Relaxed crystal structures

Sm2MgS4 (Fd-3m), relaxed in r2SCAN+rVV10:
{"group": "Fd-3m", "origin": 2, "cell": {"a": 11.293}, "sites": [["Sm", "16c", 0, 0, 0], ["Mg", "8b", 0.375, 0.375, 0.375], ["S", "32e", 0.2472, 0.2472, 0.2472]]}

Tm2MgSe4 (Fd-3m), relaxed in r2SCAN+rVV10:
{"group": "Fd-3m", "origin": 2, "cell": {"a": 11.456}, "sites": [["Tm", "16c", 0, 0, 0], ["Mg", "8b", 0.375, 0.375, 0.375], ["Se", "32e", 0.2451, 0.2451, 0.2451]]}

Ho2CdS4 (Fd-3m), relaxed in r2SCAN+rVV10:
{"group": "Fd-3m", "origin": 2, "cell": {"a": 11.148}, "sites": [["Ho", "16c", 0, 0, 0], ["Cd", "8b", 0.375, 0.375, 0.375], ["S", "32e", 0.243, 0.243, 0.243]]}
